Relaxed crystal structures

NaNbS2 (P63/mmc), relaxed in PBE:
{"group": "P6_3/mmc", "cell": {"a": 3.423, "c": 14.274}, "sites": [["Na", "2a", 0, 0, 0], ["Nb", "2b", 0, 0, 0.25], ["S", "4f", "1/3", "2/3", 0.1411]]}

Nb2BS (P63/mmc), relaxed in PBE:
{"group": "P6_3/mmc", "cell": {"a": 3.362, "c": 11.628}, "sites": [["Nb", "4f", "1/3", "2/3", 0.1009], ["S", "2d", "1/3", "2/3", 0.75], ["B", "2a", 0, 0, 0]]}

TiNb3S6 (P6322), relaxed in PBE:
{"group": "P6_322", "cell": {"a": 5.791, "c": 12.523}, "sites": [["Ti", "2c", "1/3", "2/3", 0.25], ["Nb", "2a", 0, 0, 0], ["Nb", "4f", "1/3", "2/3", 0.9979], ["S", "12i", 0.3318, -0.0022, 0.3737]]}

NaNbB4 (P6/mmm), relaxed in PBE:
{"group": "P6/mmm", "cell": {"a": 3.056, "c": 7.721}, "sites": [["Nb", "1a", 0, 0, 0], ["Na", "1b", 0, 0, 0.5], ["B", "4h", "1/3", "2/3", 0.2163]]}

NaB2 (P6/mmm), relaxed in PBE:
{"group": "P6/mmm", "cell": {"a": 3.036, "c": 4.318}, "sites": [["Na", "1a", 0, 0, 0], ["B", "2d", "1/3", "2/3", 0.5]]}

NaNbB4 (Cmmm), relaxed in PBE:
{"group": "Cmmm", "cell": {"a": 7.525, "b": 9.456, "c": 3.603}, "sites": [["Na", "4i", 0, 0.3032, 0], ["Nb", "4g", 0.1785, 0, 0], ["B", "4h", 0.3856, 0, 0.5], ["B", "4j", 0, 0.0958, 0.5], ["B", "8q", 0.2257, 0.161, 0.5]]}

YNbB4 (Cmmm), relaxed in PBE:
{"group": "Cmmm", "cell": {"a": 7.585, "b": 9.688, "c": 3.6}, "sites": [["Y", "4i", 0, 0.3017, 0], ["Nb", "4g", 0.1731, 0, 0], ["B", "4h", 0.3817, 0, 0.5], ["B", "4j", 0, 0.0941, 0.5], ["B", "8q", 0.2245, 0.1599, 0.5]]}

Na2Nb3B10 (P6/mmm), relaxed in PBE:
{"group": "P6/mmm", "cell": {"a": 3.061, "c": 18.829}, "sites": [["Nb", "1a", 0, 0, 0], ["Nb", "2e", 0, 0, 0.4106], ["Na", "2e", 0, 0, 0.2037], ["B", "4h", "1/3", "2/3", 0.0886], ["B", "4h", "1/3", "2/3", 0.3207], ["B", "2d", "1/3", "2/3", 0.5]]}

NbS (Pnma), relaxed in PBE:
{"group": "Pnma", "cell": {"a": 6.478, "b": 3.314, "c": 5.939}, "sites": [["Nb", "4c", 0.0063, 0.25, 0.2087], ["S", "4c", 0.2256, 0.25, 0.5783]]}

Na2Nb3B12 (R-3m), relaxed in PBE:
{"group": "R-3m", "cell": {"a": 3.046, "c": 63.114}, "sites": [["Nb", "3a", 0, 0, 0], ["Nb", "6c", 0, 0, 0.1219], ["Na", "6c", 0, 0, 0.0612], ["B", "6c", 0, 0, 0.3598], ["B", "6c", 0, 0, 0.3069], ["B", "6c", 0, 0, 0.4291], ["B", "6c", 0, 0, 0.2378], ["B", "6c", 0, 0, 0.158], ["B", "6c", 0, 0, 0.1855]]}

Na2Nb3B10 (R-3m), relaxed in PBE:
{"group": "R-3m", "cell": {"a": 3.056, "c": 58.096}, "sites": [["Nb", "3a", 0, 0, 0], ["Nb", "6c", 0, 0, 0.1321], ["Na", "6c", 0, 0, 0.0666], ["B", "6c", 0, 0, 0.362], ["B", "6c", 0, 0, 0.3047], ["B", "6c", 0, 0, 0.4374], ["B", "6c", 0, 0, 0.2296], ["B", "6c", 0, 0, 0.1714]]}

Na2Nb3B14 (P6/mmm), relaxed in PBE:
{"group": "P6/mmm", "cell": {"a": 5.196, "c": 7.462}, "sites": [["Nb", "1a", 0, 0, 0], ["Nb", "2c", "1/3", "2/3", 0], ["Na", "2d", "1/3", "2/3", 0.5], ["B", "12n", 0.3319, 0, 0.2356], ["B", "2e", 0, 0, 0.3724]]}

NaNbB4 (Immm), relaxed in PBE:
{"group": "Immm", "cell": {"a": 3.067, "b": 15.755, "c": 7.486}, "sites": [["Nb", "2a", 0, 0, 0], ["Nb", "4h", 0, 0.3275, 0.5], ["Na", "2c", 0.5, 0.5, 0], ["Na", "4g", 0, 0.3456, 0], ["B", "8l", 0, 0.4435, 0.2848], ["B", "8l", 0, 0.1115, 0.2181], ["B", "8l", 0, 0.2232, 0.2398]]}

NbB4 (C2/m), relaxed in PBE:
{"group": "C2/m", "cell": {"a": 5.323, "b": 3.063, "c": 5.136, "beta": 96}, "sites": [["Nb", "2a", 0, 0, 0], ["B", "4i", 0.7073, 0, 0.3297], ["B", "4i", 0.3809, 0, 0.3353]]}

Na2Nb3B12 (C2/m), relaxed in PBE:
{"group": "C2/m", "cell": {"a": 5.299, "b": 3.059, "c": 20.534, "beta": 91.59}, "sites": [["Na", "4i", 0.0201, 0, 0.1872], ["Nb", "2a", 0, 0, 0], ["Nb", "4i", 0.037, 0, 0.3762], ["B", "4i", 0.2757, 0, 0.5408], ["B", "4i", 0.3014, 0, 0.7057], ["B", "4i", 0.3246, 0, 0.9187], ["B", "4i", 0.3421, 0, 0.0813], ["B", "4i", 0.3647, 0, 0.2944], ["B", "4i", 0.3984, 0, 0.459]]}
